Relaxed structures from a DFT study of these cases:
- a regular Si-Si bond with added H near the interface of SiO2 on Si(001) (model 2)
- a regular Si-Si bond near the interface of SiO2 on Si(001) (model 2)

They can include metastable forms and reference structures, such as a clean host or a free molecule. Learned potentials proposed many of the starting structures, and made any amorphous part.

A periodic cell (H7O84Si167, charge +1), relaxed in r2SCAN:
258
Lattice="12.1738 0 0 0 12.1738 0 0.0833 -0.0539 29.9199" pbc="T T T"
H 12.14 8.178 0.05
Si 9.077 6.949 0.196
Si 7.03 10.746 0.529
O 7.862 7.935 0.649
Si 4.115 5.246 0.658
Si 0.941 0.402 0.802
O 8.613 5.579 0.925
O 3.874 6.798 1.048
H 3.532 1.227 1.118
Si 10.071 3.005 1.078
Si 11.175 7.752 1.078
O 2.051 11.418 1.131
Si 4.917 1.759 1.209
Si 0.034 4.092 1.206
Si 10.915 11.639 1.244
Si 7.324 8.84 1.925
O 2.995 9.096 1.879
Si 6.156 0.052 2.199
Si 8.743 4.585 2.219
Si 1.142 2.328 2.283
Si 4.744 3.756 2.361
Si 3.55 7.646 2.403
Si 2.522 10.561 2.441
Si 9.931 1.146 2.471
Si 12.063 6.062 2.45
Si 11.002 9.651 2.451
Si 6.748 4.265 3.521
Si 5.599 7.993 3.493
Si 7.939 0.656 3.621
Si 9.041 9.181 3.606
Si 4.365 11.492 3.599
Si 2.964 2.998 3.666
Si 1.804 6.668 3.69
Si 10.284 5.449 3.81
Si 0.645 10.216 3.814
Si 11.659 1.804 3.863
Si 6.141 6.119 4.881
Si 3.69 1.156 4.959
Si 7.319 2.47 4.976
Si 2.402 4.83 5.037
Si 9.65 7.342 5.03
Si 4.949 9.708 4.998
Si 8.5 10.987 5
Si 10.984 3.646 5.146
Si 0.061 12.099 5.117
Si 1.233 8.423 5.153
Si 5.5 1.819 6.335
Si 4.304 5.469 6.29
Si 1.913 0.553 6.402
Si 9.123 3.023 6.412
Si 7.867 6.695 6.39
Si 11.512 7.879 6.417
Si 3.116 9.085 6.387
Si 6.713 10.352 6.388
Si 10.343 11.531 6.385
Si 0.63 4.263 6.473
Si 6.105 0.001 7.724
Si 9.749 1.18 7.747
Si 4.9 3.652 7.699
Si 8.514 4.864 7.749
Si 3.694 7.26 7.725
Si 7.287 8.523 7.749
Si 1.276 2.389 7.751
Si 12.155 6.082 7.804
Si 10.944 9.72 7.761
Si 2.502 10.91 7.76
Si 7.929 0.568 9.098
Si 11.608 1.766 9.084
Si 3.093 3.028 9.101
Si 6.706 4.236 9.112
Si 10.331 5.452 9.139
Si 1.85 6.703 9.105
Si 5.475 7.904 9.114
Si 9.113 9.114 9.107
Si 0.629 10.327 9.087
Si 4.308 11.559 9.115
Si 10.98 3.583 10.428
Si 2.479 4.87 10.443
Si 3.693 1.197 10.483
Si 7.307 2.375 10.451
Si 6.112 6.087 10.457
Si 9.721 7.309 10.471
Si 1.233 8.53 10.475
Si 4.882 9.734 10.48
Si 8.527 10.93 10.484
Si 0.044 12.127 10.484
Si 9.168 2.918 11.769
Si 0.635 4.232 11.759
Si 4.305 5.476 11.819
Si 7.915 6.709 11.847
Si 11.54 7.936 11.819
Si 3.036 9.184 11.845
Si 6.704 10.325 11.849
Si 10.375 11.512 11.836
Si 1.873 0.571 11.855
Si 5.513 1.773 11.864
Si 8.55 4.782 13.021
Si 1.269 2.441 13.135
Si 12.169 6.077 13.072
Si 3.69 7.344 13.118
Si 9.741 1.12 13.211
Si 4.949 3.649 13.177
Si 7.347 8.549 13.248
Si 11.007 9.729 13.275
Si 2.442 10.954 13.323
Si 6.045 12.092 13.257
Si 10.317 5.344 14.42
Si 1.804 6.757 14.365
Si 11.621 1.806 14.463
Si 3.108 3.047 14.488
Si 6.891 4.049 14.477
Si 5.448 8.036 14.522
Si 7.913 0.4 14.577
Si 9.15 9.187 14.695
Si 0.595 10.387 14.735
Si 4.257 11.531 14.748
O 6.814 5.194 15.649
Si 9.978 7.245 15.646
Si 2.454 4.96 15.659
Si 10.969 3.581 15.833
Si 7.423 2.263 15.852
Si 1.268 8.442 15.922
Si 12.161 0.15 16.023
Si 3.656 1.299 15.96
Si 5.969 6.488 16.146
Si 4.855 9.65 16.148
Si 8.528 10.954 16.199
Si 0.614 4.461 16.99
Si 3.903 6.067 17.125
H 6.902 7.174 17.076
Si 5.538 2.008 17.201
Si 9.336 2.567 17.206
Si 11.743 7.347 17.157
Si 10.131 0.261 17.273
Si 3.19 8.33 17.35
Si 1.804 0.89 17.353
Si 6.748 10.025 17.58
O 0.095 5.892 17.66
O 5.289 3.445 17.93
H 2.189 11.923 18.224
O 5.905 0.955 18.379
Si 1.476 2.959 18.544
O 11.381 8.169 18.487
O 9.097 3.348 18.65
Si 4.234 4.404 18.709
O 2.951 8.654 18.938
O 2.923 3.517 19.082
Si 5.995 11.668 19.058
O 9.869 10.161 19.207
O 8.848 7.822 19.312
Si 7.311 8.434 19.375
Si 10.484 11.643 19.434
Si 10.241 8.634 19.521
O 6.243 7.208 19.558
O 4.523 11.317 19.647
O 0.473 2.894 19.81
O 12.056 11.646 19.87
O 4.925 4.944 20.062
Si 8.888 3.216 20.262
O 7.051 11.723 20.286
O 7.882 1.99 20.545
Si 2.913 8.354 20.54
H 7.221 9.239 20.611
O 9.642 0.084 20.672
Si 5.37 6.38 20.664
O 2.32 0.006 20.809
O 1.411 7.93 20.947
O 10.31 2.899 20.957
O 8.227 4.515 20.974
O 4.021 7.239 20.966
O 10.933 8.597 20.964
Si 3.653 11.261 21.009
Si 8.115 0.479 21.064
Si 11.887 2.725 21.222
Si 0.746 12.071 21.192
O 3.255 9.727 21.303
Si 12.167 7.876 21.729
O 0.14 1.272 21.782
O 11.728 6.326 21.785
O 6.289 6.002 21.949
O 4.566 11.759 22.232
O 0.138 3.813 22.316
Si 7.328 4.796 22.315
O 0.654 10.927 22.299
H 7.94 0.342 22.511
O 6.577 3.422 22.756
Si 12.021 5.259 22.953
O 0.066 8.594 23.187
O 8.249 5.234 23.577
Si 12.209 10.173 23.572
O 1.163 5.779 23.71
Si 4.59 0.025 23.784
O 4.948 1.592 23.781
O 10.707 10.742 23.785
O 10.819 5.293 24.011
Si 6.113 2.647 24.108
O 3.127 11.902 24.409
Si 9.427 4.787 24.607
O 5.702 11.408 24.633
O 9.544 3.172 24.708
O 7.332 1.843 24.823
O 8.2 10.65 24.76
O 6.32 8.886 24.947
O 0.963 10.452 24.874
O 3.248 5.211 25.007
O 5.614 6.36 24.96
Si 9.723 11.095 25.022
O 5.513 3.753 25.108
O 9.672 0.537 25.225
Si 1.664 5.399 25.184
Si 6.724 10.398 25.346
Si 8.838 1.913 25.432
Si 4.752 5.105 25.507
Si 2.384 10.957 25.485
O 0.983 3.974 25.599
Si 6.057 7.609 25.884
O 3.323 9.698 25.873
O 9.209 5.453 26.068
O 1.292 6.619 26.187
O 10.301 10.171 26.216
O 2.923 2.44 26.539
O 7.396 7.256 26.717
O 0.458 1.55 26.804
Si 1.389 2.901 26.753
O 4.871 7.912 26.941
O 2.146 11.737 26.877
O 8.776 2.235 27.013
O 6.677 10.538 26.978
O 4.727 5.169 27.125
H 3.635 2.644 27.155
Si 8.286 6.027 27.266
Si 3.736 8.997 27.283
O 12.022 8.498 27.487
Si 1.098 7.429 27.579
Si 11.127 9.868 27.561
Si 0.901 0.224 27.659
O 7.309 4.819 27.753
O 11.997 11.209 27.843
O 2.43 8.296 27.926
O 5.438 2.92 28.072
O 1.159 3.683 28.135
Si 5.777 4.512 28.148
O 5.51 0.297 28.258
O 4.415 10.062 28.313
Si 5.832 10.869 28.349
O 9.281 0.148 28.483
Si 8.88 1.718 28.524
O 9.166 6.586 28.512
O 0.926 6.273 28.722
O 10.005 9.778 28.754
Si 5.87 1.678 29.031
O 1.275 0.738 29.155
O 7.464 1.824 29.291
Si 1.321 4.783 29.284
O 9.889 2.638 29.391
O 5.505 5.12 29.613
Si 9.393 11.089 29.569
O 2.89 4.717 29.747

A periodic cell (H7O84Si167, charge -1), relaxed in r2SCAN:
258
Lattice="12.1738 0 0 0 12.1738 0 0.0833 -0.0539 29.9199" pbc="T T T"
H 12.136 8.176 0.046
Si 9.083 6.945 0.195
Si 7.037 10.743 0.534
O 7.866 7.929 0.648
Si 4.12 5.245 0.662
Si 0.947 0.404 0.809
O 8.622 5.569 0.913
O 3.876 6.798 1.044
H 3.54 1.23 1.106
Si 10.076 3.004 1.087
Si 11.179 7.751 1.082
O 2.058 11.418 1.129
Si 4.925 1.759 1.214
Si 0.039 4.092 1.214
Si 10.921 11.638 1.248
Si 7.332 8.835 1.93
O 3.003 9.098 1.87
Si 6.161 0.052 2.205
Si 8.75 4.588 2.223
Si 1.149 2.329 2.291
Si 4.751 3.757 2.364
Si 3.556 7.648 2.403
Si 2.528 10.561 2.444
Si 9.938 1.145 2.475
Si 12.07 6.064 2.456
Si 11.008 9.65 2.456
Si 6.756 4.269 3.526
Si 5.604 7.995 3.495
Si 7.946 0.656 3.627
Si 9.047 9.181 3.611
Si 4.368 11.492 3.605
Si 2.972 3.001 3.674
Si 1.814 6.674 3.694
Si 10.289 5.453 3.814
Si 0.653 10.218 3.818
Si 11.664 1.806 3.87
Si 6.148 6.122 4.888
Si 3.698 1.159 4.967
Si 7.329 2.473 4.981
Si 2.409 4.837 5.042
Si 9.656 7.343 5.038
Si 4.958 9.71 5.005
Si 8.508 10.987 5.009
Si 0.069 12.1 5.125
Si 10.989 3.649 5.153
Si 1.239 8.426 5.16
Si 5.51 1.822 6.341
Si 4.311 5.473 6.299
Si 1.919 0.556 6.411
Si 9.128 3.026 6.423
Si 7.874 6.697 6.399
Si 11.519 7.881 6.428
Si 3.124 9.087 6.393
Si 6.722 10.354 6.398
Si 10.351 11.533 6.396
Si 0.636 4.269 6.478
Si 6.117 0.006 7.734
Si 4.91 3.653 7.706
Si 3.7 7.264 7.736
Si 9.757 1.184 7.759
Si 1.28 2.398 7.758
Si 8.519 4.867 7.762
Si 12.159 6.084 7.817
Si 7.297 8.525 7.762
Si 10.95 9.722 7.774
Si 2.51 10.911 7.767
Si 7.939 0.572 9.114
Si 11.614 1.779 9.097
Si 3.101 3.033 9.104
Si 6.709 4.242 9.126
Si 1.856 6.709 9.114
Si 5.485 7.903 9.126
Si 9.122 9.112 9.124
Si 0.64 10.329 9.096
Si 4.32 11.555 9.121
Si 10.333 5.46 9.156
Si 2.481 4.868 10.447
Si 3.696 1.195 10.481
Si 7.32 2.384 10.468
Si 10.98 3.593 10.45
Si 6.123 6.093 10.479
Si 9.729 7.312 10.498
Si 1.231 8.532 10.489
Si 4.899 9.736 10.494
Si 8.539 10.932 10.499
Si 0.045 12.136 10.485
Si 9.161 2.955 11.807
Si 0.639 4.26 11.769
Si 4.302 5.483 11.824
Si 11.556 7.939 11.842
Si 3.048 9.183 11.845
Si 10.395 11.504 11.844
Si 1.878 0.571 11.857
Si 5.515 1.765 11.862
Si 7.92 6.71 11.877
Si 6.727 10.305 11.871
Si 1.266 2.449 13.122
Si 8.582 4.818 13.098
Si 12.129 6.063 13.108
Si 3.68 7.346 13.136
Si 9.744 1.123 13.199
Si 4.947 3.64 13.165
Si 7.398 8.553 13.299
Si 10.975 9.73 13.298
Si 2.445 10.949 13.326
Si 6.056 12.085 13.258
Si 1.781 6.778 14.367
Si 11.615 1.822 14.45
Si 3.102 3.051 14.475
Si 6.872 4.049 14.479
Si 10.31 5.496 14.502
Si 5.465 8.019 14.518
Si 7.928 0.387 14.575
Si 0.602 10.364 14.721
Si 4.268 11.513 14.746
Si 9.245 9.044 14.754
Si 2.408 4.957 15.64
O 6.646 5.105 15.704
Si 7.418 2.253 15.841
Si 10.926 3.613 15.775
Si 3.655 1.295 15.936
Si 12.165 0.145 15.982
Si 9.525 7.078 16.02
Si 1.196 8.424 15.969
Si 8.564 10.898 16.141
Si 5.889 6.462 16.163
Si 4.856 9.62 16.152
Si 0.554 4.477 16.955
Si 3.824 6.064 17.117
H 6.766 7.139 17.138
Si 11.58 7.333 17.074
Si 10.13 0.249 17.22
Si 5.528 2.002 17.185
Si 9.344 2.562 17.172
Si 1.791 0.908 17.318
Si 3.147 8.338 17.324
Si 6.775 10.002 17.547
O 12.216 5.901 17.608
O 5.25 3.418 17.947
H 2.179 11.96 18.213
O 5.9 0.938 18.357
Si 1.44 2.982 18.496
O 11.36 8.121 18.494
O 9.114 3.314 18.646
Si 4.194 4.404 18.689
O 2.955 8.669 18.933
Si 6.011 11.645 19.019
O 2.877 3.527 19.083
O 9.886 10.165 19.19
O 8.828 7.852 19.445
Si 7.289 8.437 19.379
Si 10.499 11.648 19.379
Si 10.248 8.635 19.516
O 6.25 7.18 19.56
O 4.543 11.303 19.64
O 0.432 2.885 19.769
O 12.067 11.655 19.857
O 4.89 4.934 20.054
Si 8.889 3.208 20.246
O 7.061 11.722 20.261
Si 2.923 8.357 20.521
O 9.66 0.105 20.622
O 7.877 1.993 20.561
Si 5.358 6.365 20.644
H 7.095 9.253 20.6
O 2.333 0.009 20.806
Si 8.131 0.469 21.028
O 10.297 2.913 20.988
O 8.219 4.511 20.957
O 4.027 7.245 20.968
O 1.431 7.92 20.961
O 10.963 8.648 20.965
Si 3.663 11.255 20.987
Si 11.883 2.733 21.192
Si 0.753 12.085 21.169
O 3.254 9.728 21.303
Si 12.177 7.899 21.715
O 0.155 1.289 21.77
O 11.713 6.354 21.792
O 6.264 5.976 21.947
O 4.569 11.754 22.225
O 0.153 3.831 22.281
Si 7.324 4.79 22.291
O 0.658 10.959 22.301
H 7.977 0.307 22.477
O 6.593 3.41 22.761
Si 12.02 5.266 22.929
O 0.085 8.608 23.185
O 8.248 5.234 23.56
Si 12.217 10.186 23.557
O 1.157 5.777 23.707
Si 4.593 0.02 23.769
O 4.951 1.588 23.781
O 10.711 10.747 23.785
O 10.825 5.274 24.003
Si 6.116 2.642 24.103
O 3.134 11.908 24.412
Si 9.422 4.787 24.587
O 5.702 11.405 24.629
O 9.532 3.171 24.708
O 7.324 1.838 24.843
O 8.204 10.646 24.763
O 6.321 8.885 24.947
O 0.961 10.467 24.873
O 3.246 5.215 25.009
O 5.615 6.359 24.961
Si 9.726 11.095 25.018
O 5.508 3.751 25.1
O 9.669 0.536 25.231
Si 1.659 5.398 25.178
Si 6.725 10.398 25.342
Si 8.834 1.912 25.435
Si 4.751 5.102 25.501
Si 2.384 10.963 25.479
O 0.987 3.971 25.601
Si 6.056 7.609 25.882
O 3.32 9.7 25.87
O 9.203 5.46 26.05
O 1.289 6.616 26.187
O 10.302 10.173 26.216
O 2.925 2.443 26.553
O 7.392 7.257 26.72
O 0.463 1.55 26.807
Si 1.391 2.904 26.76
O 4.867 7.913 26.937
O 2.152 11.74 26.876
O 8.79 2.238 27.017
O 6.677 10.537 26.975
O 4.729 5.165 27.119
H 3.64 2.651 27.164
Si 8.288 6.026 27.259
Si 3.736 9.001 27.279
O 12.022 8.497 27.484
Si 1.099 7.428 27.578
Si 11.129 9.869 27.559
Si 0.908 0.224 27.662
O 7.31 4.817 27.744
O 12.005 11.207 27.838
O 2.429 8.299 27.921
O 5.44 2.918 28.07
O 1.154 3.687 28.138
Si 5.778 4.511 28.145
O 5.518 0.297 28.258
O 4.418 10.064 28.309
Si 5.84 10.868 28.352
O 9.286 0.149 28.486
Si 8.889 1.72 28.528
O 9.168 6.583 28.505
O 0.932 6.274 28.722
O 10.008 9.781 28.752
Si 5.874 1.677 29.036
O 1.28 0.736 29.156
O 7.468 1.829 29.287
Si 1.323 4.782 29.293
O 9.895 2.641 29.394
O 5.507 5.123 29.607
Si 9.399 11.09 29.576
O 2.897 4.717 29.74

A periodic cell (H7O84Si167, net moment 1 μB), relaxed in r2SCAN:
258
Lattice="12.1738 0 0 0 12.1738 0 0.0833 -0.0539 29.9199" pbc="T T T"
H 12.138 8.18 0.048
Si 9.08 6.95 0.194
Si 7.033 10.747 0.531
O 7.863 7.934 0.648
Si 4.118 5.247 0.66
Si 0.944 0.405 0.806
O 8.618 5.576 0.916
O 3.874 6.799 1.045
H 3.535 1.23 1.112
Si 10.072 3.006 1.081
Si 11.177 7.753 1.08
O 2.054 11.42 1.131
Si 4.92 1.76 1.21
Si 0.035 4.094 1.21
Si 10.918 11.64 1.246
Si 7.327 8.839 1.927
O 2.999 9.099 1.873
Si 6.158 0.054 2.201
Si 8.746 4.589 2.219
Si 1.145 2.331 2.287
Si 4.747 3.758 2.362
Si 3.552 7.648 2.403
Si 2.525 10.562 2.443
Si 9.934 1.147 2.472
Si 12.066 6.065 2.453
Si 11.005 9.652 2.453
Si 6.751 4.269 3.522
Si 5.601 7.995 3.493
Si 7.942 0.657 3.623
Si 9.044 9.182 3.608
Si 4.366 11.493 3.601
Si 2.968 3.001 3.67
Si 1.809 6.673 3.692
Si 10.286 5.452 3.811
Si 0.648 10.218 3.817
Si 11.66 1.807 3.866
Si 6.144 6.122 4.884
Si 3.694 1.159 4.962
Si 7.324 2.473 4.977
Si 2.405 4.835 5.039
Si 9.652 7.344 5.034
Si 4.953 9.709 5.001
Si 8.504 10.988 5.003
Si 10.986 3.649 5.149
Si 0.064 12.101 5.12
Si 1.235 8.426 5.157
Si 5.505 1.822 6.336
Si 4.307 5.472 6.295
Si 1.916 0.555 6.405
Si 9.125 3.026 6.416
Si 7.87 6.696 6.394
Si 11.515 7.88 6.422
Si 3.12 9.086 6.389
Si 6.717 10.352 6.391
Si 10.347 11.532 6.389
Si 0.633 4.267 6.474
Si 6.111 0.004 7.727
Si 4.905 3.652 7.701
Si 3.696 7.263 7.731
Si 9.753 1.183 7.751
Si 1.279 2.394 7.752
Si 8.516 4.866 7.755
Si 12.157 6.083 7.811
Si 7.292 8.524 7.756
Si 10.947 9.722 7.768
Si 2.505 10.911 7.763
Si 7.934 0.569 9.104
Si 11.612 1.772 9.088
Si 3.098 3.03 9.101
Si 6.707 4.239 9.118
Si 10.331 5.455 9.147
Si 1.852 6.706 9.11
Si 5.48 7.903 9.12
Si 9.118 9.112 9.115
Si 0.636 10.326 9.091
Si 4.314 11.558 9.116
Si 10.983 3.587 10.437
Si 2.481 4.867 10.443
Si 3.695 1.196 10.482
Si 7.313 2.378 10.457
Si 6.117 6.09 10.469
Si 9.726 7.31 10.485
Si 1.23 8.531 10.484
Si 4.888 9.736 10.485
Si 8.534 10.931 10.49
Si 0.047 12.133 10.481
Si 9.166 2.932 11.782
Si 0.64 4.245 11.76
Si 4.302 5.48 11.821
Si 11.549 7.934 11.833
Si 3.042 9.184 11.843
Si 10.39 11.508 11.837
Si 1.877 0.57 11.856
Si 5.514 1.771 11.863
Si 7.919 6.708 11.86
Si 6.714 10.318 11.855
Si 1.268 2.444 13.127
Si 8.561 4.791 13.053
Si 12.147 6.062 13.091
Si 3.678 7.344 13.127
Si 9.744 1.12 13.202
Si 4.945 3.646 13.174
Si 7.363 8.552 13.267
Si 10.99 9.732 13.284
Si 2.442 10.949 13.326
Si 6.05 12.089 13.255
Si 10.323 5.394 14.441
Si 1.79 6.765 14.368
Si 11.62 1.808 14.455
Si 3.103 3.047 14.482
Si 6.88 4.048 14.475
Si 5.452 8.027 14.517
Si 7.919 0.397 14.572
Si 9.186 9.142 14.703
Si 0.599 10.37 14.729
Si 4.263 11.522 14.745
Si 2.439 4.96 15.651
O 6.758 5.161 15.671
Si 7.422 2.259 15.845
Si 10.954 3.588 15.806
Si 9.791 7.178 15.811
Si 3.658 1.296 15.947
Si 12.166 0.144 16.003
Si 1.244 8.432 15.953
Si 4.86 9.637 16.15
Si 5.941 6.478 16.15
Si 8.541 10.932 16.17
Si 0.593 4.464 16.973
Si 3.877 6.068 17.121
H 6.859 7.161 17.093
Si 11.693 7.345 17.135
Si 10.133 0.253 17.245
Si 5.536 2.005 17.192
Si 9.341 2.562 17.188
Si 1.802 0.894 17.336
Si 3.179 8.338 17.336
O 0.073 5.888 17.639
Si 6.761 10.02 17.563
O 5.279 3.435 17.933
H 2.189 11.935 18.218
O 5.903 0.95 18.371
Si 1.466 2.966 18.52
O 11.382 8.132 18.515
O 9.105 3.333 18.645
Si 4.222 4.405 18.696
O 2.957 8.661 18.936
Si 6.003 11.659 19.04
O 2.909 3.52 19.078
O 9.883 10.158 19.194
O 8.838 7.832 19.363
Si 7.301 8.44 19.375
Si 10.493 11.642 19.404
Si 10.245 8.63 19.525
O 6.242 7.204 19.558
O 4.533 11.311 19.643
O 0.465 2.889 19.794
O 12.063 11.649 19.862
O 4.916 4.939 20.055
Si 8.891 3.211 20.252
O 7.055 11.723 20.276
Si 2.918 8.355 20.531
O 9.651 0.088 20.645
O 7.884 1.99 20.551
H 7.173 9.248 20.607
Si 5.365 6.375 20.653
O 2.327 0.004 20.808
Si 8.125 0.473 21.046
O 10.308 2.903 20.964
O 8.227 4.512 20.965
O 4.019 7.236 20.967
O 1.416 7.937 20.952
O 10.934 8.618 20.978
Si 3.66 11.257 20.999
Si 11.889 2.727 21.207
Si 0.75 12.074 21.18
O 3.262 9.725 21.305
Si 12.17 7.888 21.725
O 0.148 1.277 21.776
O 11.728 6.337 21.785
O 6.282 5.994 21.944
O 4.569 11.758 22.228
O 0.144 3.818 22.302
Si 7.327 4.793 22.3
O 0.654 10.937 22.297
H 7.962 0.325 22.494
O 6.58 3.418 22.753
Si 12.022 5.261 22.941
O 0.075 8.598 23.19
O 8.247 5.23 23.569
Si 12.212 10.178 23.566
O 1.161 5.776 23.709
Si 4.592 0.024 23.777
O 4.949 1.593 23.781
O 10.709 10.744 23.785
O 10.82 5.287 24.003
Si 6.114 2.647 24.102
O 3.131 11.905 24.41
Si 9.425 4.788 24.597
O 5.703 11.409 24.631
O 9.543 3.173 24.71
O 7.331 1.844 24.825
O 8.202 10.648 24.764
O 6.318 8.888 24.947
O 0.962 10.461 24.873
O 3.246 5.208 25.011
O 5.609 6.363 24.958
Si 9.724 11.096 25.02
O 5.514 3.755 25.102
O 9.671 0.538 25.226
Si 1.661 5.397 25.183
Si 6.724 10.399 25.345
Si 8.836 1.914 25.432
Si 4.752 5.104 25.504
Si 2.384 10.961 25.482
O 0.982 3.972 25.602
Si 6.054 7.611 25.882
O 3.322 9.7 25.872
O 9.207 5.458 26.058
O 1.291 6.618 26.187
O 10.303 10.175 26.217
O 2.923 2.439 26.548
O 7.393 7.256 26.715
O 0.459 1.55 26.807
Si 1.389 2.902 26.758
O 4.869 7.914 26.939
O 2.149 11.74 26.876
O 8.777 2.235 27.013
O 6.676 10.539 26.977
O 4.731 5.169 27.121
H 3.636 2.655 27.159
Si 8.288 6.028 27.261
Si 3.736 9 27.282
O 12.021 8.498 27.484
Si 1.098 7.429 27.578
Si 11.129 9.869 27.561
Si 0.905 0.224 27.661
O 7.312 4.82 27.749
O 12.003 11.207 27.843
O 2.429 8.298 27.924
O 5.442 2.921 28.07
O 1.159 3.686 28.137
Si 5.78 4.513 28.147
O 5.511 0.298 28.257
O 4.415 10.064 28.312
Si 5.835 10.87 28.352
O 9.285 0.149 28.484
Si 8.883 1.72 28.526
O 9.167 6.59 28.507
O 0.928 6.274 28.721
O 10.006 9.78 28.753
Si 5.871 1.678 29.033
O 1.279 0.738 29.156
O 7.465 1.824 29.289
Si 1.322 4.784 29.289
O 9.89 2.642 29.39
O 5.507 5.123 29.61
Si 9.396 11.091 29.573
O 2.894 4.72 29.742
